Relaxed structures from a DFT study of the reaction SiH2(g) + H* → SiH3* (insertion in a surface bond) at a surface Si atom that is rebonded to a step on H-covered Si(001)-2×1 with rebonded SB steps

They can include metastable forms and reference structures, such as a clean host or a free molecule. Learned potentials proposed many of the starting structures, and made any amorphous part.

A slab (H94Si205), relaxed in r2SCAN+rVV10 with the first 128 atoms held:
299
Lattice="15.3748 0 0 0 30.7495 0 0 0 25" pbc="T T F"
H 1.922 0.789 6
H 5.766 0.789 6
H 9.609 0.789 6
H 13.453 0.789 6
H 1.922 3.055 6
H 5.766 3.055 6
H 9.609 3.055 6
H 13.453 3.055 6
H 1.922 4.633 6
H 5.766 4.633 6
H 9.609 4.633 6
H 13.453 4.633 6
H 1.922 6.899 6
H 5.766 6.899 6
H 9.609 6.899 6
H 13.453 6.899 6
H 1.922 8.476 6
H 5.766 8.476 6
H 9.609 8.476 6
H 13.453 8.476 6
H 1.922 10.742 6
H 5.766 10.742 6
H 9.609 10.742 6
H 13.453 10.742 6
H 1.922 12.32 6
H 5.766 12.32 6
H 9.609 12.32 6
H 13.453 12.32 6
H 1.922 14.586 6
H 5.766 14.586 6
H 9.609 14.586 6
H 13.453 14.586 6
H 1.922 16.164 6
H 5.766 16.164 6
H 9.609 16.164 6
H 13.453 16.164 6
H 1.922 18.43 6
H 5.766 18.43 6
H 9.609 18.43 6
H 13.453 18.43 6
H 1.922 20.007 6
H 5.766 20.007 6
H 9.609 20.007 6
H 13.453 20.007 6
H 1.922 22.273 6
H 5.766 22.273 6
H 9.609 22.273 6
H 13.453 22.273 6
H 1.922 23.851 6
H 5.766 23.851 6
H 9.609 23.851 6
H 13.453 23.851 6
H 1.922 26.117 6
H 5.766 26.117 6
H 9.609 26.117 6
H 13.453 26.117 6
H 1.922 27.695 6
H 5.766 27.695 6
H 9.609 27.695 6
H 13.453 27.695 6
H 1.922 29.961 6
H 5.766 29.961 6
H 9.609 29.961 6
H 13.453 29.961 6
Si 1.922 1.922 6.968
Si 5.766 1.922 6.968
Si 9.609 1.922 6.968
Si 13.453 1.922 6.968
Si 1.922 5.766 6.968
Si 5.766 5.766 6.968
Si 9.609 5.766 6.968
Si 13.453 5.766 6.968
Si 1.922 9.609 6.968
Si 5.766 9.609 6.968
Si 9.609 9.609 6.968
Si 13.453 9.609 6.968
Si 1.922 13.453 6.968
Si 5.766 13.453 6.968
Si 9.609 13.453 6.968
Si 13.453 13.453 6.968
Si 1.922 17.297 6.968
Si 5.766 17.297 6.968
Si 9.609 17.297 6.968
Si 13.453 17.297 6.968
Si 1.922 21.14 6.968
Si 5.766 21.14 6.968
Si 9.609 21.14 6.968
Si 13.453 21.14 6.968
Si 1.922 24.984 6.968
Si 5.766 24.984 6.968
Si 9.609 24.984 6.968
Si 13.453 24.984 6.968
Si 1.922 28.828 6.968
Si 5.766 28.828 6.968
Si 9.609 28.828 6.968
Si 13.453 28.828 6.968
Si 0 1.922 8.327
Si 3.844 1.922 8.327
Si 7.687 1.922 8.327
Si 11.531 1.922 8.327
Si 0 5.766 8.327
Si 3.844 5.766 8.327
Si 7.687 5.766 8.327
Si 11.531 5.766 8.327
Si 0 9.609 8.327
Si 3.844 9.609 8.327
Si 7.687 9.609 8.327
Si 11.531 9.609 8.327
Si 0 13.453 8.327
Si 3.844 13.453 8.327
Si 7.687 13.453 8.327
Si 11.531 13.453 8.327
Si 0 17.297 8.327
Si 3.844 17.297 8.327
Si 7.687 17.297 8.327
Si 11.531 17.297 8.327
Si 0 21.14 8.327
Si 3.844 21.14 8.327
Si 7.687 21.14 8.327
Si 11.531 21.14 8.327
Si 0 24.984 8.327
Si 3.844 24.984 8.327
Si 7.687 24.984 8.327
Si 11.531 24.984 8.327
Si 0 28.828 8.327
Si 3.844 28.828 8.327
Si 7.687 28.828 8.327
Si 11.531 28.828 8.327
Si 0 3.844 9.63
Si 3.844 3.844 9.63
Si 7.687 3.844 9.63
Si 11.531 3.844 9.63
Si 3.862 11.527 9.615
Si 7.668 11.526 9.616
Si 11.551 11.527 9.615
Si 15.355 11.527 9.615
Si 3.863 26.911 9.616
Si 7.668 26.911 9.616
Si 11.551 26.911 9.616
Si 15.355 26.911 9.616
Si 3.868 15.38 9.669
Si 7.663 15.38 9.669
Si 11.556 15.38 9.669
Si 15.35 15.38 9.669
Si 3.877 19.218 9.711
Si 7.655 19.218 9.711
Si 11.564 19.218 9.711
Si 15.342 19.218 9.711
Si 3.869 23.056 9.669
Si 7.663 23.056 9.669
Si 11.556 23.056 9.669
Si 15.35 23.056 9.669
Si 3.846 7.718 9.795
Si 7.685 7.718 9.794
Si 11.533 7.718 9.795
Si 15.373 7.718 9.794
Si 3.846 30.719 9.794
Si 7.685 30.719 9.795
Si 11.533 30.719 9.794
Si 15.373 30.719 9.795
Si 1.922 3.844 10.944
Si 5.766 3.844 10.945
Si 9.609 3.844 10.945
Si 13.453 3.844 10.945
Si 1.922 11.497 10.868
Si 9.61 11.498 10.867
Si 1.922 26.94 10.869
Si 9.609 26.94 10.869
Si 5.764 11.58 10.956
Si 13.453 11.58 10.957
Si 1.922 15.38 10.953
Si 9.61 15.381 10.953
Si 1.922 19.218 11.006
Si 9.609 19.218 11.006
Si 1.922 23.056 10.953
Si 9.609 23.056 10.953
Si 5.766 26.857 10.958
Si 13.453 26.857 10.958
Si 5.765 15.428 11.073
Si 13.453 15.427 11.073
Si 5.766 23.009 11.073
Si 13.453 23.009 11.073
Si 1.922 7.757 11.234
Si 5.766 7.777 11.245
Si 9.608 7.757 11.235
Si 13.453 7.777 11.245
Si 5.765 19.218 11.174
Si 13.453 19.218 11.174
Si 1.922 30.679 11.234
Si 5.765 30.659 11.245
Si 9.609 30.679 11.234
Si 13.453 30.659 11.245
Si 1.923 13.393 12.162
Si 9.613 13.393 12.161
Si 1.922 25.043 12.161
Si 9.609 25.043 12.161
Si 5.763 13.469 12.338
Si 13.453 13.47 12.339
Si 1.922 17.269 12.304
Si 9.609 17.269 12.304
Si 1.922 21.168 12.304
Si 9.609 21.168 12.304
Si 5.766 24.966 12.338
Si 13.453 24.966 12.338
Si 1.922 2.01 12.429
Si 5.765 2.003 12.426
Si 9.609 2.01 12.428
Si 13.453 2.004 12.427
Si 1.922 5.678 12.428
Si 5.766 5.684 12.428
Si 9.608 5.678 12.431
Si 13.453 5.684 12.427
Si 1.922 9.848 12.524
Si 9.608 9.851 12.523
Si 1.922 28.588 12.525
Si 9.609 28.588 12.525
Si 5.767 9.88 12.555
Si 13.454 9.879 12.557
Si 5.765 17.272 12.556
Si 13.453 17.272 12.556
Si 5.766 21.164 12.556
Si 13.453 21.164 12.556
Si 5.765 28.557 12.559
Si 13.453 28.557 12.559
Si 3.845 2.638 13.642
Si 7.686 2.637 13.641
Si 11.532 2.638 13.642
Si 15.373 2.638 13.642
Si 3.845 5.05 13.642
Si 7.686 5.048 13.644
Si 11.532 5.05 13.642
Si 15.373 5.049 13.642
Si 0.063 13.133 13.567
Si 3.781 13.132 13.569
Si 7.75 13.135 13.562
Si 11.47 13.132 13.569
Si 0.062 25.303 13.567
Si 3.781 25.303 13.567
Si 7.75 25.303 13.567
Si 11.469 25.303 13.567
Si 0.024 10.634 13.736
Si 3.821 10.632 13.736
Si 7.711 10.632 13.749
Si 11.508 10.632 13.735
Si 0.024 27.802 13.736
Si 3.82 27.802 13.736
Si 7.711 27.802 13.736
Si 11.507 27.802 13.736
Si 0.116 17.18 13.804
Si 3.728 17.18 13.804
Si 7.803 17.18 13.803
Si 11.416 17.18 13.804
Si 0.116 21.256 13.804
Si 3.728 21.256 13.803
Si 7.803 21.256 13.803
Si 11.416 21.256 13.803
Si 0.711 15.067 14.9
Si 3.132 15.067 14.901
Si 8.398 15.066 14.9
Si 10.819 15.067 14.901
Si 0.712 23.369 14.9
Si 3.132 23.369 14.9
Si 8.399 23.369 14.9
Si 10.819 23.369 14.9
H -0.001 2.112 15.039
H 3.844 2.112 15.039
H 7.686 2.11 15.039
H 11.532 2.112 15.04
H -0.001 5.575 15.039
H 3.844 5.576 15.04
H 7.686 5.567 15.044
H 11.531 5.576 15.04
Si 0.715 19.218 14.98
Si 3.129 19.218 14.98
Si 8.402 19.218 14.98
Si 10.816 19.218 14.98
H 0.04 10.142 15.145
H 3.799 10.138 15.145
H 11.497 10.138 15.143
H 0.04 28.293 15.146
H 3.804 28.293 15.146
H 7.727 28.293 15.146
H 11.491 28.293 15.146
H 7.754 8.348 15.945
Si 7.72 9.836 15.946
H 0.227 15.067 16.314
H 3.616 15.068 16.314
H 7.913 15.067 16.313
H 11.302 15.068 16.315
H 0.227 23.369 16.314
H 3.616 23.369 16.313
H 7.915 23.369 16.313
H 11.304 23.369 16.314
H 0.221 19.218 16.39
H 3.623 19.218 16.39
H 7.909 19.218 16.39
H 11.31 19.218 16.39
H 6.498 10.284 16.664
H 8.91 10.341 16.681

A slab (H94Si205), relaxed in r2SCAN+rVV10 with the first 128 atoms held:
299
Lattice="15.3748 0 0 0 30.7495 0 0 0 25" pbc="T T F"
H 1.922 0.789 6
H 5.766 0.789 6
H 9.609 0.789 6
H 13.453 0.789 6
H 1.922 3.055 6
H 5.766 3.055 6
H 9.609 3.055 6
H 13.453 3.055 6
H 1.922 4.633 6
H 5.766 4.633 6
H 9.609 4.633 6
H 13.453 4.633 6
H 1.922 6.899 6
H 5.766 6.899 6
H 9.609 6.899 6
H 13.453 6.899 6
H 1.922 8.476 6
H 5.766 8.476 6
H 9.609 8.476 6
H 13.453 8.476 6
H 1.922 10.742 6
H 5.766 10.742 6
H 9.609 10.742 6
H 13.453 10.742 6
H 1.922 12.32 6
H 5.766 12.32 6
H 9.609 12.32 6
H 13.453 12.32 6
H 1.922 14.586 6
H 5.766 14.586 6
H 9.609 14.586 6
H 13.453 14.586 6
H 1.922 16.164 6
H 5.766 16.164 6
H 9.609 16.164 6
H 13.453 16.164 6
H 1.922 18.43 6
H 5.766 18.43 6
H 9.609 18.43 6
H 13.453 18.43 6
H 1.922 20.007 6
H 5.766 20.007 6
H 9.609 20.007 6
H 13.453 20.007 6
H 1.922 22.273 6
H 5.766 22.273 6
H 9.609 22.273 6
H 13.453 22.273 6
H 1.922 23.851 6
H 5.766 23.851 6
H 9.609 23.851 6
H 13.453 23.851 6
H 1.922 26.117 6
H 5.766 26.117 6
H 9.609 26.117 6
H 13.453 26.117 6
H 1.922 27.695 6
H 5.766 27.695 6
H 9.609 27.695 6
H 13.453 27.695 6
H 1.922 29.961 6
H 5.766 29.961 6
H 9.609 29.961 6
H 13.453 29.961 6
Si 1.922 1.922 6.968
Si 5.766 1.922 6.968
Si 9.609 1.922 6.968
Si 13.453 1.922 6.968
Si 1.922 5.766 6.968
Si 5.766 5.766 6.968
Si 9.609 5.766 6.968
Si 13.453 5.766 6.968
Si 1.922 9.609 6.968
Si 5.766 9.609 6.968
Si 9.609 9.609 6.968
Si 13.453 9.609 6.968
Si 1.922 13.453 6.968
Si 5.766 13.453 6.968
Si 9.609 13.453 6.968
Si 13.453 13.453 6.968
Si 1.922 17.297 6.968
Si 5.766 17.297 6.968
Si 9.609 17.297 6.968
Si 13.453 17.297 6.968
Si 1.922 21.14 6.968
Si 5.766 21.14 6.968
Si 9.609 21.14 6.968
Si 13.453 21.14 6.968
Si 1.922 24.984 6.968
Si 5.766 24.984 6.968
Si 9.609 24.984 6.968
Si 13.453 24.984 6.968
Si 1.922 28.828 6.968
Si 5.766 28.828 6.968
Si 9.609 28.828 6.968
Si 13.453 28.828 6.968
Si 0 1.922 8.327
Si 3.844 1.922 8.327
Si 7.687 1.922 8.327
Si 11.531 1.922 8.327
Si 0 5.766 8.327
Si 3.844 5.766 8.327
Si 7.687 5.766 8.327
Si 11.531 5.766 8.327
Si 0 9.609 8.327
Si 3.844 9.609 8.327
Si 7.687 9.609 8.327
Si 11.531 9.609 8.327
Si 0 13.453 8.327
Si 3.844 13.453 8.327
Si 7.687 13.453 8.327
Si 11.531 13.453 8.327
Si 0 17.297 8.327
Si 3.844 17.297 8.327
Si 7.687 17.297 8.327
Si 11.531 17.297 8.327
Si 0 21.14 8.327
Si 3.844 21.14 8.327
Si 7.687 21.14 8.327
Si 11.531 21.14 8.327
Si 0 24.984 8.327
Si 3.844 24.984 8.327
Si 7.687 24.984 8.327
Si 11.531 24.984 8.327
Si 0 28.828 8.327
Si 3.844 28.828 8.327
Si 7.687 28.828 8.327
Si 11.531 28.828 8.327
Si 0 3.844 9.63
Si 3.844 3.844 9.63
Si 7.688 3.844 9.63
Si 11.531 3.844 9.63
Si 3.862 11.527 9.614
Si 7.668 11.526 9.616
Si 11.552 11.527 9.615
Si 15.355 11.527 9.615
Si 3.863 26.911 9.616
Si 7.668 26.911 9.616
Si 11.551 26.911 9.616
Si 15.355 26.911 9.616
Si 3.868 15.38 9.668
Si 7.663 15.38 9.669
Si 11.557 15.38 9.668
Si 15.35 15.38 9.669
Si 3.877 19.218 9.711
Si 7.655 19.218 9.711
Si 11.564 19.218 9.711
Si 15.342 19.218 9.711
Si 3.869 23.056 9.669
Si 7.663 23.056 9.669
Si 11.556 23.056 9.669
Si 15.35 23.056 9.669
Si 3.846 7.718 9.795
Si 7.686 7.718 9.794
Si 11.533 7.718 9.795
Si 15.373 7.718 9.794
Si 3.846 30.719 9.794
Si 7.685 30.719 9.795
Si 11.533 30.719 9.794
Si 15.373 30.719 9.795
Si 1.922 3.844 10.944
Si 5.766 3.844 10.945
Si 9.609 3.844 10.945
Si 13.453 3.844 10.944
Si 1.922 11.497 10.869
Si 9.611 11.497 10.867
Si 1.922 26.94 10.869
Si 9.609 26.94 10.869
Si 5.764 11.58 10.956
Si 13.453 11.58 10.957
Si 1.922 15.38 10.953
Si 9.61 15.381 10.952
Si 1.922 19.218 11.006
Si 9.609 19.218 11.006
Si 1.922 23.056 10.953
Si 9.609 23.056 10.953
Si 5.766 26.857 10.958
Si 13.453 26.857 10.958
Si 5.765 15.428 11.072
Si 13.453 15.427 11.073
Si 5.766 23.009 11.073
Si 13.453 23.009 11.073
Si 1.922 7.757 11.234
Si 5.766 7.777 11.245
Si 9.608 7.757 11.235
Si 13.453 7.777 11.245
Si 5.765 19.218 11.174
Si 13.453 19.218 11.174
Si 1.922 30.679 11.234
Si 5.765 30.659 11.245
Si 9.609 30.679 11.234
Si 13.453 30.659 11.245
Si 1.922 13.393 12.162
Si 9.613 13.393 12.159
Si 1.922 25.043 12.161
Si 9.609 25.043 12.161
Si 5.763 13.47 12.336
Si 13.453 13.47 12.339
Si 1.922 17.269 12.304
Si 9.609 17.269 12.304
Si 1.922 21.168 12.304
Si 9.609 21.168 12.304
Si 5.766 24.966 12.338
Si 13.453 24.966 12.338
Si 1.922 2.01 12.428
Si 5.765 2.003 12.426
Si 9.609 2.01 12.428
Si 13.453 2.003 12.426
Si 1.922 5.678 12.428
Si 5.766 5.684 12.428
Si 9.609 5.678 12.43
Si 13.453 5.684 12.426
Si 1.922 9.848 12.524
Si 9.608 9.85 12.523
Si 1.922 28.588 12.525
Si 9.609 28.588 12.525
Si 5.767 9.88 12.555
Si 13.453 9.879 12.558
Si 5.765 17.272 12.556
Si 13.453 17.272 12.556
Si 5.766 21.164 12.556
Si 13.453 21.164 12.556
Si 5.765 28.557 12.559
Si 13.453 28.557 12.559
Si -0.002 2.638 13.642
Si 3.845 2.638 13.642
Si 7.686 2.637 13.641
Si 11.533 2.638 13.642
Si -0.002 5.049 13.642
Si 3.845 5.049 13.642
Si 7.686 5.048 13.644
Si 11.533 5.05 13.642
Si 0.063 13.133 13.567
Si 3.781 13.132 13.569
Si 7.75 13.136 13.56
Si 11.469 13.132 13.569
Si 0.062 25.303 13.567
Si 3.781 25.303 13.567
Si 7.75 25.303 13.567
Si 11.469 25.303 13.567
Si 0.024 10.634 13.736
Si 3.821 10.632 13.736
Si 7.71 10.633 13.746
Si 11.508 10.632 13.736
Si 0.024 27.802 13.736
Si 3.82 27.802 13.736
Si 7.711 27.802 13.736
Si 11.507 27.802 13.736
Si 0.116 17.18 13.804
Si 3.728 17.18 13.804
Si 7.803 17.18 13.803
Si 11.415 17.18 13.804
Si 0.116 21.256 13.804
Si 3.728 21.256 13.803
Si 7.803 21.256 13.803
Si 11.416 21.256 13.804
Si 0.712 15.067 14.901
Si 3.132 15.067 14.901
Si 8.398 15.066 14.899
Si 10.819 15.066 14.901
Si 0.712 23.369 14.9
Si 3.132 23.369 14.9
Si 8.399 23.369 14.9
Si 10.819 23.369 14.9
H -0.001 2.112 15.039
H 3.844 2.112 15.039
H 7.687 2.11 15.039
H 11.532 2.112 15.039
H -0.001 5.575 15.039
H 3.844 5.576 15.04
H 7.687 5.569 15.043
H 11.532 5.576 15.04
Si 0.715 19.218 14.98
Si 3.129 19.218 14.98
Si 8.402 19.218 14.98
Si 10.816 19.218 14.98
H 0.039 10.142 15.145
H 3.801 10.139 15.145
H 11.499 10.139 15.145
H 0.04 28.293 15.146
H 3.804 28.293 15.146
H 7.727 28.293 15.146
H 11.491 28.293 15.146
H 7.715 8.382 15.984
Si 7.719 9.869 15.952
H 0.227 15.067 16.314
H 3.616 15.068 16.314
H 7.913 15.064 16.312
H 11.302 15.067 16.314
H 0.227 23.369 16.314
H 3.616 23.369 16.314
H 7.915 23.369 16.314
H 11.304 23.369 16.314
H 0.221 19.218 16.39
H 3.623 19.218 16.39
H 7.908 19.218 16.39
H 11.309 19.218 16.39
H 6.515 10.366 16.669
H 8.928 10.36 16.664

A slab (H94Si205), relaxed in r2SCAN+rVV10 with the first 128 atoms held:
299
Lattice="15.3748 0 0 0 30.7495 0 0 0 25" pbc="T T F"
H 1.922 0.789 6
H 5.766 0.789 6
H 9.609 0.789 6
H 13.453 0.789 6
H 1.922 3.055 6
H 5.766 3.055 6
H 9.609 3.055 6
H 13.453 3.055 6
H 1.922 4.633 6
H 5.766 4.633 6
H 9.609 4.633 6
H 13.453 4.633 6
H 1.922 6.899 6
H 5.766 6.899 6
H 9.609 6.899 6
H 13.453 6.899 6
H 1.922 8.476 6
H 5.766 8.476 6
H 9.609 8.476 6
H 13.453 8.476 6
H 1.922 10.742 6
H 5.766 10.742 6
H 9.609 10.742 6
H 13.453 10.742 6
H 1.922 12.32 6
H 5.766 12.32 6
H 9.609 12.32 6
H 13.453 12.32 6
H 1.922 14.586 6
H 5.766 14.586 6
H 9.609 14.586 6
H 13.453 14.586 6
H 1.922 16.164 6
H 5.766 16.164 6
H 9.609 16.164 6
H 13.453 16.164 6
H 1.922 18.43 6
H 5.766 18.43 6
H 9.609 18.43 6
H 13.453 18.43 6
H 1.922 20.007 6
H 5.766 20.007 6
H 9.609 20.007 6
H 13.453 20.007 6
H 1.922 22.273 6
H 5.766 22.273 6
H 9.609 22.273 6
H 13.453 22.273 6
H 1.922 23.851 6
H 5.766 23.851 6
H 9.609 23.851 6
H 13.453 23.851 6
H 1.922 26.117 6
H 5.766 26.117 6
H 9.609 26.117 6
H 13.453 26.117 6
H 1.922 27.695 6
H 5.766 27.695 6
H 9.609 27.695 6
H 13.453 27.695 6
H 1.922 29.961 6
H 5.766 29.961 6
H 9.609 29.961 6
H 13.453 29.961 6
Si 1.922 1.922 6.968
Si 5.766 1.922 6.968
Si 9.609 1.922 6.968
Si 13.453 1.922 6.968
Si 1.922 5.766 6.968
Si 5.766 5.766 6.968
Si 9.609 5.766 6.968
Si 13.453 5.766 6.968
Si 1.922 9.609 6.968
Si 5.766 9.609 6.968
Si 9.609 9.609 6.968
Si 13.453 9.609 6.968
Si 1.922 13.453 6.968
Si 5.766 13.453 6.968
Si 9.609 13.453 6.968
Si 13.453 13.453 6.968
Si 1.922 17.297 6.968
Si 5.766 17.297 6.968
Si 9.609 17.297 6.968
Si 13.453 17.297 6.968
Si 1.922 21.14 6.968
Si 5.766 21.14 6.968
Si 9.609 21.14 6.968
Si 13.453 21.14 6.968
Si 1.922 24.984 6.968
Si 5.766 24.984 6.968
Si 9.609 24.984 6.968
Si 13.453 24.984 6.968
Si 1.922 28.828 6.968
Si 5.766 28.828 6.968
Si 9.609 28.828 6.968
Si 13.453 28.828 6.968
Si 0 1.922 8.327
Si 3.844 1.922 8.327
Si 7.687 1.922 8.327
Si 11.531 1.922 8.327
Si 0 5.766 8.327
Si 3.844 5.766 8.327
Si 7.687 5.766 8.327
Si 11.531 5.766 8.327
Si 0 9.609 8.327
Si 3.844 9.609 8.327
Si 7.687 9.609 8.327
Si 11.531 9.609 8.327
Si 0 13.453 8.327
Si 3.844 13.453 8.327
Si 7.687 13.453 8.327
Si 11.531 13.453 8.327
Si 0 17.297 8.327
Si 3.844 17.297 8.327
Si 7.687 17.297 8.327
Si 11.531 17.297 8.327
Si 0 21.14 8.327
Si 3.844 21.14 8.327
Si 7.687 21.14 8.327
Si 11.531 21.14 8.327
Si 0 24.984 8.327
Si 3.844 24.984 8.327
Si 7.687 24.984 8.327
Si 11.531 24.984 8.327
Si 0 28.828 8.327
Si 3.844 28.828 8.327
Si 7.687 28.828 8.327
Si 11.531 28.828 8.327
Si -0.001 3.844 9.63
Si 3.842 3.842 9.629
Si 7.687 3.842 9.629
Si 11.531 3.843 9.629
Si 3.836 11.523 9.603
Si 7.663 11.527 9.623
Si 11.526 11.533 9.625
Si 15.334 11.527 9.619
Si 3.866 26.911 9.615
Si 7.67 26.911 9.614
Si 11.555 26.912 9.614
Si 15.36 26.911 9.614
Si 3.885 15.379 9.686
Si 7.666 15.379 9.681
Si 11.531 15.375 9.693
Si 15.35 15.38 9.671
Si 3.894 19.218 9.716
Si 7.666 19.22 9.713
Si 11.577 19.224 9.704
Si 15.362 19.224 9.704
Si 3.873 23.058 9.667
Si 7.667 23.059 9.666
Si 11.566 23.06 9.663
Si 15.359 23.059 9.666
Si 3.824 7.705 9.774
Si 7.683 7.711 9.786
Si 11.54 7.709 9.78
Si 15.364 7.717 9.794
Si -0.001 30.72 9.793
Si 3.846 30.72 9.793
Si 7.686 30.72 9.793
Si 11.535 30.72 9.792
Si 1.92 3.841 10.944
Si 5.764 3.828 10.942
Si 9.609 3.837 10.942
Si 13.452 3.846 10.944
Si 1.902 11.493 10.867
Si 5.734 11.538 10.93
Si 9.592 11.523 10.907
Si 9.62 23.075 10.939
Si 1.926 26.941 10.869
Si 9.614 26.951 10.864
Si 13.429 11.592 10.966
Si 1.926 15.378 10.955
Si 9.583 15.37 11.015
Si 1.939 19.218 11.008
Si 9.627 19.236 11
Si 1.93 23.058 10.953
Si 5.768 26.859 10.956
Si 13.459 26.866 10.955
Si 5.788 15.403 11.112
Si 13.448 15.438 11.075
Si 5.77 23.013 11.07
Si 13.464 23.024 11.066
Si 5.734 7.728 11.201
Si 9.625 7.732 11.206
Si 1.911 7.751 11.23
Si 13.445 7.782 11.247
Si 5.786 19.209 11.191
Si 13.476 19.245 11.153
Si 1.922 30.679 11.233
Si 5.765 30.658 11.242
Si 9.611 30.684 11.229
Si 13.455 30.664 11.242
Si 1.902 13.387 12.162
Si 1.929 25.045 12.161
Si 9.618 25.057 12.155
Si 5.734 13.403 12.336
Si 9.551 13.392 12.281
Si 1.949 17.268 12.306
Si 9.643 17.305 12.316
Si 1.938 21.169 12.304
Si 9.628 21.197 12.292
Si 5.774 24.971 12.338
Si 13.462 24.978 12.335
Si 1.919 2.007 12.428
Si 5.764 1.996 12.429
Si 9.609 2.009 12.428
Si 13.452 2.005 12.425
Si 1.918 5.674 12.428
Si 5.758 5.665 12.417
Si 9.611 5.67 12.422
Si 13.45 5.686 12.427
Si 13.425 13.484 12.351
Si 1.896 9.84 12.519
Si 5.697 9.788 12.483
Si 9.63 9.796 12.486
Si 13.497 17.31 12.525
Si 13.473 21.185 12.546
Si 1.926 28.59 12.524
Si 9.614 28.601 12.517
Si 13.431 9.89 12.567
Si 5.804 17.263 12.6
Si 5.781 21.175 12.558
Si 5.766 28.563 12.554
Si 13.46 28.567 12.556
Si 3.842 2.632 13.642
Si 7.685 2.638 13.64
Si 11.532 2.636 13.642
Si 15.372 2.638 13.642
Si 3.841 5.042 13.64
Si 11.531 5.047 13.641
Si 15.37 5.049 13.642
Si 7.684 5.05 13.633
Si 7.659 10.394 13.633
Si 7.649 12.795 13.569
Si 0.042 13.137 13.567
Si 3.755 13.102 13.569
Si 11.451 13.176 13.622
Si 0.07 25.308 13.567
Si 3.789 25.307 13.567
Si 7.759 25.338 13.561
Si 11.479 25.328 13.559
Si 0.006 10.637 13.737
Si 3.803 10.597 13.72
Si 0.028 27.807 13.735
Si 3.825 27.805 13.735
Si 7.716 27.824 13.728
Si 11.512 27.82 13.73
Si 11.484 10.64 13.756
Si 0.138 17.19 13.796
Si 3.747 17.173 13.819
Si 11.487 17.269 13.777
Si 7.869 17.361 13.848
Si 0.131 21.263 13.801
Si 3.743 21.259 13.806
Si 11.439 21.309 13.788
Si 7.825 21.353 13.79
Si 0.707 15.07 14.895
Si 3.128 15.051 14.902
Si 0.722 23.375 14.9
Si 3.142 23.374 14.901
Si 8.418 23.435 14.899
Si 10.837 23.412 14.899
H 3.84 2.106 15.04
H 7.688 2.116 15.039
H 11.532 2.109 15.039
H 15.372 2.112 15.039
H -0.001 5.575 15.04
H 3.847 5.573 15.036
H 7.682 5.58 15.029
H 11.525 5.575 15.038
Si 11.003 15.21 14.954
Si 0.728 19.225 14.979
Si 3.142 19.22 14.985
Si 10.858 19.294 14.977
Si 8.444 19.38 14.982
H 7.665 9.922 15.05
H 0.027 10.145 15.146
H 3.807 10.092 15.125
H 0.044 28.299 15.145
H 3.809 28.298 15.144
H 7.732 28.314 15.138
H 11.495 28.31 15.14
H 11.466 10.124 15.157
Si 8.707 15.758 15.431
Si 7.578 13.743 15.695
H 6.166 13.876 16.154
H 3.601 15.045 16.318
H 0.222 15.079 16.308
H 11.698 15.205 16.277
H 0.236 23.371 16.313
H 3.626 23.375 16.315
H 7.925 23.411 16.309
H 11.331 23.402 16.308
H 0.23 19.221 16.387
H 3.631 19.226 16.396
H 7.943 19.337 16.388
H 11.368 19.284 16.381
H 8.323 12.917 16.687
H 8.793 16.492 16.733
